Relaxed structures: amorphous In47Hf27Sn19W7 oxide

A learned potential made each cell by melting and quenching, and DFT then relaxed it at 0 K.

A cell of the glass, with its volume free (Hf10In16O64Sn7W2), relaxed in r2SCAN+rVV10:
99
Lattice="10.8093 0 0 0 10.8093 0 0 0 10.8093" pbc="T T T"
In 4.148 1.746 0.05
O 5.043 10.649 0.141
Sn 4.848 6.756 0.324
In 1.655 8.596 0.402
O 7.846 4.497 0.502
O 8.518 10.012 0.502
In 2.09 4.968 0.568
Hf 9.33 2.913 0.774
O 5.415 3.218 0.941
Sn 7.641 8.169 0.97
O 3.659 8.234 1.318
O 10.244 1.431 1.526
In 10.117 6.245 1.495
In 1.352 0.956 1.581
O 6.341 6.65 1.703
O 1.932 3.175 1.75
O 3.846 5.609 1.768
O 3.408 0.836 2.029
O 1.081 9.654 2.046
Sn 4.705 9.952 2.051
O 6.642 9.367 2.219
O 9.838 4.34 2.328
In 7.83 0.355 2.368
O 1.269 6.013 2.363
O 7.952 2.46 2.498
In 5.565 4.695 2.577
O 9.036 7.717 2.592
In 2.941 7.189 3.223
In 0.961 4.017 3.376
O 5.628 0.431 3.501
O 9.293 0.016 3.65
O 3.741 9.248 3.715
In 10.476 9.261 3.665
O 7.151 5.08 3.828
In 3.941 1.75 3.869
Hf 8.603 3.641 3.984
O 4.666 3.627 4.151
In 7.796 7.064 4.206
O 10.404 2.865 4.538
O 4.226 6.221 4.601
O 1.293 7.999 4.59
O 1.068 0.195 4.656
O 6.117 8.211 4.744
O 2.242 2.801 4.751
O 1.387 5.282 5.06
O 9.253 5.36 5.093
O 9.557 8.052 5.324
Hf 2.397 9.638 5.296
Hf 5.573 10.088 5.347
Sn 3.287 4.574 5.398
O 7.636 10.333 5.549
O 3.711 0.459 5.565
Hf 0.615 1.731 5.808
O 7.98 3.092 5.876
Hf 10.764 6.469 5.914
O 6.01 1.232 6.239
O 3.932 8.668 6.23
O 7.313 6.874 6.426
Hf 5.235 7.078 6.351
Sn 7.954 1.193 6.664
O 9.9 0.965 6.751
In 8.186 8.804 6.826
Hf 7.804 4.912 6.891
O 3.339 5.969 6.992
O 3.52 3.525 7.061
O 5.745 5.11 7.113
O 1.677 9.629 7.192
In 4.419 1.775 7.308
O 6.109 9.29 7.331
O 0.23 3.682 7.599
O 9.415 5.868 7.586
O 0.776 7.025 7.653
O 1.561 1.601 7.784
In 2.637 7.72 7.951
O 4.738 7.45 8.408
O 4.007 0.245 8.549
O 7.755 0.406 8.496
Hf 4.201 4.872 8.543
O 7.591 3.821 8.617
O 9.186 8.855 8.587
Sn 1.991 10.724 8.832
W 0.786 2.952 9.077
In 10.087 7.046 9.142
Hf 5.144 9.38 9.082
O 5.05 2.873 9.188
O 2.401 3.829 9.439
O 10.185 1.772 9.621
O 2.974 9.043 9.604
Sn 9.316 10.642 9.591
O 0.442 9.983 9.926
O 5.686 5.261 9.973
O 3.236 6.152 9.991
W 6.737 3.585 10.238
O 2.093 1.354 10.348
O 6.124 8.236 10.419
O 0.023 4.023 10.51
O 7.659 2.039 10.654
O 0.699 6.833 10.727
O 8.827 6.916 10.794

A cell of the glass, with its volume free (Hf9In16O63Sn6W3), relaxed in r2SCAN+rVV10:
97
Lattice="10.8455 0 0 0 10.8455 0 0 0 10.8455" pbc="T T T"
O 0.575 6.156 0.02
O 4.524 8.421 0.178
O 9.221 3.459 0.311
O 6.227 6.4 0.404
O 6.345 3.567 0.547
O 7.285 9.605 0.454
O 3.741 3.579 0.606
W 7.475 0.503 0.693
Hf 10.381 7.857 0.843
O 1.102 3.531 0.88
Hf 7.81 4.873 0.984
O 3.263 6.29 1.323
O 8.749 6.639 1.503
Sn 5.05 2.413 1.586
O 8.864 0.972 1.757
O 3.246 1.402 1.802
Hf 1.546 5.256 1.818
Hf 4.97 7.213 1.946
O 9.516 9.242 1.89
O 6.266 0.864 2.035
In 10.196 2.858 2.063
O 0.752 7.139 2.357
O 0.564 1.23 2.573
O 8.301 3.891 2.721
O 5.754 5.5 2.79
O 3.581 8.503 2.977
O 0.164 4.48 3.127
In 8.22 7.921 3.125
O 6.204 8.458 3.083
In 10.014 10.621 3.306
O 5.087 2.986 3.448
Sn 2.337 0.782 3.467
O 2.635 4.995 3.642
In 1.753 8.032 3.879
O 1.149 10.053 4.167
O 4.102 0.165 4.256
Hf 4.481 4.796 4.295
O 8.593 6.409 4.504
O 9.345 8.996 4.506
Hf 4.831 9.093 4.501
Sn 7.986 4.534 4.569
O 4.644 6.839 4.757
O 9.84 0.87 5.084
In 5.467 1.672 5.121
In 0.785 4.677 5.065
O 7.341 2.63 5.19
O 6.446 10.463 5.185
O 1.869 1.531 5.255
O 0.81 6.862 5.438
O 9.636 3.881 5.564
O 2.855 8.708 5.687
O 4.321 3.416 5.796
O 6.602 5.162 6.02
In 9.647 7.571 5.979
Hf 0.612 0.166 6.164
Sn 8.918 2.121 6.325
O 5.304 8.774 6.51
O 1.674 3.824 6.642
In 5.12 6.695 6.759
O 3.056 6.362 6.939
O 8.101 8.82 6.947
O 0.4 9.054 6.917
In 3.063 2.185 7.022
W 6.769 9.943 6.975
W 1.984 7.86 7.071
O 7.62 0.711 7.293
O 5.018 1.077 7.258
O 9.079 6.139 7.428
O 1.962 0.388 7.592
O 10.307 1.386 7.604
Sn 7.409 5.026 7.927
O 8.275 3.143 8.055
O 0.836 6.725 8.137
In 1.988 4.759 8.399
O 6.281 6.669 8.42
O 2.757 8.682 8.508
In 6.361 1.991 8.649
O 5.773 3.982 8.597
O 6.259 9.595 8.791
O 10.818 4.147 8.947
O 2.828 2.912 9.029
Hf 10.093 6.015 9.221
In 1.231 10.422 9.339
Sn 9.826 2.475 9.43
O 3.337 5.878 9.47
O 8.214 5.361 9.803
In 7.171 7.819 9.946
O 9.285 7.84 9.915
O 8.184 1.213 9.959
In 4.641 10.174 9.981
O 0.422 1.33 10.243
O 2.934 0.308 10.261
In 4.922 4.878 10.292
O 5.726 1.097 10.496
In 2.635 7.521 10.496
O 1.042 8.891 10.706
Hf 2.299 2.189 10.837

A cell of the glass, with its volume free (Hf9In16O62Sn7W2), relaxed in r2SCAN+rVV10:
96
Lattice="10.8594 0 0 0 10.8594 0 0 0 10.8594" pbc="T T T"
O 9.188 1.396 0.011
Sn 10.698 5.374 0.189
In 10.457 10.571 0.277
In 6.413 8.866 0.437
O 1.784 10.103 0.418
O 8.651 5.526 0.476
In 1.404 2.453 0.564
O 4.73 4.508 0.681
W 3.534 10.683 0.928
O 3.228 6.944 1.008
O 10.554 3.582 1.073
O 6.373 6.75 1.171
In 1.324 8.064 1.19
O 7.176 2.588 1.302
O 5.272 0.687 1.418
O 10.106 8.932 1.361
O 0.184 1.142 1.846
O 2.828 1.609 1.903
In 4.594 2.872 1.908
O 0.404 6.2 1.918
Hf 9.207 2.35 1.982
Sn 7.954 5.768 2.342
Hf 4.648 6.087 2.254
O 6.964 9.419 2.282
O 3.398 9.82 2.482
O 8.519 0.603 2.81
O 8.662 3.99 3.083
O 3.635 4.537 3.119
In 9.016 9.203 3.059
Hf 6.552 0.316 3.242
O 6.279 5.131 3.224
O 1.294 8.333 3.274
O 9.053 7.046 3.442
O 4.71 7.613 3.54
In 1.06 0.939 3.736
O 5.393 2.112 3.665
Hf 0.315 6.57 3.869
O 0.733 4.571 3.991
Hf 3.113 8.611 4.169
O 10.174 2.088 4.395
O 10.47 10.153 4.43
In 6.901 3.545 4.464
O 5.144 10.281 4.462
O 2.455 2.371 4.713
Sn 2.621 4.422 4.829
O 2.216 6.657 4.777
O 7.733 9.723 4.759
O 2.371 10.52 4.916
O 7.409 1.495 5.042
In 4.034 1.118 5.065
Sn 9.112 0.443 5.361
Hf 10.333 3.833 5.479
Hf 6.036 8.687 5.553
O 8.404 4.41 5.683
O 10.322 6.113 5.764
O 6.702 6.769 5.811
O 4.026 8.444 6.037
O 3.954 5.252 6.103
O 5.842 3.376 6.279
O 1.329 4.256 6.428
Sn 8.484 6.253 6.553
In 1.207 10.16 6.653
O 10.638 0.676 6.764
In 2.906 6.886 6.829
O 4.743 0.976 7.012
O 1.332 8.24 7.143
In 6.715 1.802 7.241
In 5.673 5.193 7.195
O 8.257 0.365 7.325
O 10.212 3.091 7.349
O 6.528 9.191 7.321
O 9.186 7.876 7.579
O 2.496 0.244 8.023
O 7.571 5.386 8.111
O 3.069 3.072 8.235
Sn 1.098 3.955 8.403
In 0.154 7.141 8.387
O 2.138 5.91 8.476
Hf 8.107 9.395 8.509
W 3.703 1.447 8.563
Hf 9.779 1.496 8.552
O 7.952 2.421 8.873
O 10.407 5.161 9.009
O 5.094 5.966 9.063
O 9.967 10.287 9.121
O 5.469 1.785 9.239
O 0.656 2.166 9.438
O 7.548 7.971 9.829
In 7.02 5.983 10.019
O 7.165 10.473 10.062
In 3.412 5.61 10.218
O 3.275 1.222 10.366
O 0.449 7.24 10.382
Sn 7.097 1.536 10.492
O 1.748 4.351 10.501
O 4.452 9.496 10.804

A cell of the glass, with its volume free (Hf9In16O63Sn6W3), relaxed in r2SCAN+rVV10:
97
Lattice="10.797 0 0 0 10.797 0 0 0 10.797" pbc="T T T"
In 7.546 1.498 0.107
O 4.804 7.719 0.118
In 0.44 4.133 0.189
O 8.286 7.527 0.17
O 0.665 10.539 0.409
O 9.687 5.367 0.655
O 1.574 2.503 0.861
O 10.724 8.162 0.916
O 4.044 5.011 1.229
O 2.475 7.332 1.173
O 3.286 10.314 1.283
In 10.52 1.251 1.406
Hf 5.891 3.974 1.443
In 6.462 7.743 1.363
O 5.996 9.858 1.436
O 4.305 2.505 1.697
O 7.07 5.613 1.689
Hf 1.562 9.134 1.797
O 6.868 2.14 1.933
Hf 9.556 6.876 1.968
O 1.564 4.831 2.061
W 2.689 3.336 2.172
O 8.873 0.172 2.277
In 4.986 0.623 2.413
Hf 3.171 6.473 2.879
O 7.956 7.796 2.91
O 10.158 2.552 3.034
O 5.063 7.015 3.096
O 10.717 8.185 3.272
O 1.137 10.585 3.296
O 2.306 2.131 3.362
In 8.218 1.788 3.541
O 2.571 8.368 3.497
O 5.941 4.06 3.584
O 3.431 4.449 3.665
In 8.948 9.475 3.737
O 9.907 5.766 3.768
In 6.734 5.965 3.805
O 4.001 0.009 4.117
O 6.308 1.103 4.333
In 0.504 1.542 4.422
O 2.085 6.162 4.769
Hf 2.323 9.836 4.838
O 9.564 0.251 5.025
O 8.102 3.253 5.011
Sn 0.207 7.094 4.957
O 6.886 9.143 5.147
O 1.189 3.492 5.242
In 5.996 2.966 5.338
In 9.9 4.239 5.277
O 9.213 8.128 5.539
Sn 5.428 10.47 5.486
W 3.038 4.578 5.552
O 7.504 6.094 5.735
O 3.654 2.873 5.787
O 1.017 8.679 5.956
O 1.461 0.682 6.106
O 4.557 5.396 6.057
O 3.832 9.437 6.179
O 10.674 5.875 6.512
W 7.551 7.882 6.495
In 10.303 10.046 6.703
O 10.213 2.754 6.827
O 5.743 7.56 6.827
O 5.81 0.639 7.159
Hf 1.569 2.505 7.169
O 5.926 3.521 7.294
O 2.173 4.579 7.254
O 8.258 9.47 7.424
Hf 6.199 5.464 7.697
In 4.06 8.477 7.936
O 7.758 7.012 8.129
Hf 1 6.071 8.272
O 3.071 1.931 8.474
O 7.86 1.645 8.622
Hf 9.384 2.911 8.637
O 2.678 7.158 8.63
O 0.133 10.187 8.59
Sn 7.026 10.579 8.587
O 7.915 4.593 8.705
In 5.081 2.339 8.788
O 0.563 2.174 8.914
O 10.428 4.694 9.023
O 10.373 7.329 9.023
O 5.762 9.093 9.004
O 4.946 5.637 9.113
O 3.158 9.834 9.322
In 1.721 0.492 9.521
Sn 8.89 6.084 9.664
O 1.911 5.168 9.948
O 5.649 0.707 10.029
In 9.886 9.161 10.095
O 8.213 10.376 10.226
O 6.127 3.278 10.406
Sn 3.502 6.268 10.412
Sn 4.648 9.765 10.665
O 9.499 2.49 10.779

A cell of the glass, with its volume free (Hf10In18O67Sn7W2), relaxed in r2SCAN+rVV10:
104
Lattice="11.0544 0 0 0 11.0544 0 0 0 11.0544" pbc="T T T"
In 3.48 9.309 0.007
O 10.587 6.181 0.084
O 10.191 9.604 0.096
O 0.614 3.217 0.462
O 4.855 6.537 0.512
O 1.565 10.607 0.526
O 3.841 0.962 0.654
Hf 4.295 4.662 0.661
O 7.462 10.451 0.74
Hf 1.898 1.633 0.832
In 9.409 7.747 0.834
In 1.366 6.537 0.99
Sn 7.512 3.136 1.051
O 9.226 1.987 1.161
O 5.149 8.938 1.375
In 9.329 11.001 1.515
O 2.731 8.168 1.612
O 3.151 3.21 1.834
O 5.988 4.314 1.846
O 6.513 1.717 2.031
Hf 10.492 3.291 2.227
O 8.668 4.371 2.179
W 4.691 7.344 2.256
O 0.708 1.705 2.44
O 3.484 5.823 2.369
O 0.122 7.639 2.385
O 8.806 8.917 2.416
In 4.414 1.507 2.521
In 1.265 9.449 2.538
O 0.631 4.925 2.6
In 6.763 9.628 2.579
O 6.364 6.87 2.735
O 2.617 0.275 3.177
O 8.258 0.159 3.477
Sn 7.035 5.025 3.53
O 10.802 10.615 3.46
In 2.558 4.467 3.576
O 5.33 10.859 3.56
O 4.265 8.238 3.81
Sn 6.873 1.456 4.104
In 10.813 6.266 4.06
O 5 2.409 4.255
O 10.46 2.632 4.255
Sn 9.28 9.527 4.329
O 7.66 3.254 4.443
O 8.634 5.888 4.423
Hf 1.054 1.276 4.452
O 7.377 8.877 4.573
O 1.802 9.242 4.647
Hf 3.639 10.047 4.569
O 5.398 5.211 4.703
O 1.748 5.978 4.897
O 1.978 3.14 5.033
O 10.233 7.948 5.289
O 2.758 0.675 5.745
In 9.257 3.444 5.823
O 6.597 0.799 5.986
O 10.584 5.076 6.055
In 4.679 1.746 6.169
O 4.689 9.863 6.224
O 9.011 10.264 6.236
O 0.347 0.563 6.295
In 6.786 9.704 6.333
In 8.543 6.447 6.423
In 0.862 8.589 6.376
Hf 1.506 4.753 6.504
Sn 5.302 5.454 6.668
O 6.469 7.114 6.725
O 9.209 1.84 7.159
O 5.278 3.444 7.164
O 7.923 4.397 7.212
O 3.378 5.524 7.246
O 2.532 8.111 7.395
W 9.813 0.226 7.618
Hf 1.854 1.076 7.721
O 1.455 3.058 7.679
O 3.889 1.134 7.952
O 10.849 9.437 7.961
In 4.094 9.507 8.116
O 8.797 7.021 8.326
O 6.474 9.317 8.348
O 1.104 5.625 8.368
Hf 6.707 3.568 8.641
O 5.858 5.425 8.716
O 0.123 0.712 8.916
Sn 2.704 6.739 8.883
O 2.305 10.441 8.868
O 8.704 10.868 8.922
In 6.697 7.317 9.05
O 10.231 3.873 9.154
O 6.388 1.595 9.276
O 4.326 7.844 9.414
Hf 1.01 3.873 9.592
In 9.189 5.529 9.727
Hf 4.382 1.551 9.843
Sn 0.613 9.783 9.808
O 2.317 2.116 9.887
O 4.754 10.52 9.942
In 6.89 10.672 9.894
O 1.678 8.05 10.223
O 4.955 3.431 10.313
O 7.751 3.956 10.347
O 2.518 5.297 10.594
O 7.842 6.954 10.798

A cell of the glass, with its volume free (Hf9In16O65Sn7W3), relaxed in r2SCAN+rVV10:
100
Lattice="10.9648 0 0 0 10.9648 0 0 0 10.9648" pbc="T T T"
Hf 9.62 2.87 0.119
O 0.387 5.95 0.183
O 0.825 3.27 0.257
O 5.986 1.146 0.709
W 9.282 6.598 0.885
O 5.481 4.26 0.997
O 9.043 4.798 0.976
O 4.465 6.538 1.013
O 4.167 9.559 1.022
Sn 10.938 10.598 1.005
In 2.264 6.552 1.251
O 8.981 10.241 1.285
In 5.752 8.12 1.453
O 8.591 2.173 1.691
O 7.887 7.543 1.701
O 3.019 1.288 1.823
In 6.695 2.914 1.876
Sn 4.732 0.253 2.01
O 2.933 4.537 2.114
O 0.336 1.195 2.217
Hf 1.839 2.897 2.25
O 1.111 9.611 2.31
O 10.288 6.807 2.355
Hf 4.762 5.345 2.719
O 6.289 9.783 2.728
O 0.042 3.683 2.951
Hf 8.284 9.469 3.069
O 5.683 1.666 3.297
O 6.49 4.58 3.345
O 1.789 6.6 3.288
O 5.042 7.293 3.421
In 9.788 1.983 3.485
In 2.001 0.214 3.575
O 3.962 10.354 3.71
O 8.328 0.304 3.923
In 0.888 8.313 3.921
In 0.017 5.441 4.002
O 9.84 8.811 4.105
O 2.157 2.231 4.162
Sn 5.321 9.041 4.495
O 8.267 2.866 4.56
O 4.082 4.405 4.576
O 7.311 8.38 4.692
Hf 6.886 1.412 4.83
O 9.076 5.966 4.863
O 1.596 9.832 5.13
O 10.836 1.161 5.152
In 7.545 4.687 5.191
O 0.868 4.53 5.71
O 0.278 7.157 5.723
Sn 9.095 7.809 5.712
O 5.993 10.711 5.674
O 4.054 8.564 6
In 1.315 2.517 6.092
O 5.964 2.914 6.092
W 4.548 4.207 6.248
O 5.922 5.56 6.343
O 8.838 9.733 6.471
Sn 10.013 0.319 6.735
O 8.057 1.237 6.86
O 3.396 2.921 6.88
Hf 2.437 9.626 6.91
O 3.469 5.612 6.973
Hf 1.422 5.986 7.02
O 2.346 0.762 7.12
O 8.097 4.129 7.298
In 4.967 7.216 7.284
Sn 7.057 10.43 7.393
O 8.768 7.275 7.593
O 10.875 1.798 7.782
O 2.077 7.867 7.782
O 6.377 8.648 7.793
O 0.457 10.069 7.821
Sn 7.086 2.662 8.176
O 1.472 4.181 8.208
Hf 3.915 1.413 8.284
O 5.936 0.933 8.389
In 9.066 5.469 8.492
O 3.685 10.231 8.536
O 5.266 3.592 8.619
O 0.218 6.21 8.657
O 8.307 10.301 9.033
Hf 0.988 0.729 9.131
O 4.952 6.951 9.298
In 7.796 8.198 9.362
O 10.118 4.033 9.522
In 0.674 8.168 9.489
O 2.647 1.695 9.683
W 1.01 4.633 9.929
O 7.973 2.32 9.957
O 8.022 6.269 10.142
In 4.098 8.827 10.052
In 4.859 5.093 10.201
O 2.736 5.004 10.339
O 1.022 10.071 10.372
O 10.447 1.085 10.523
O 2.367 7.782 10.599
O 9.836 8.017 10.67
O 6.428 9.133 10.67
In 7.514 0.143 10.769
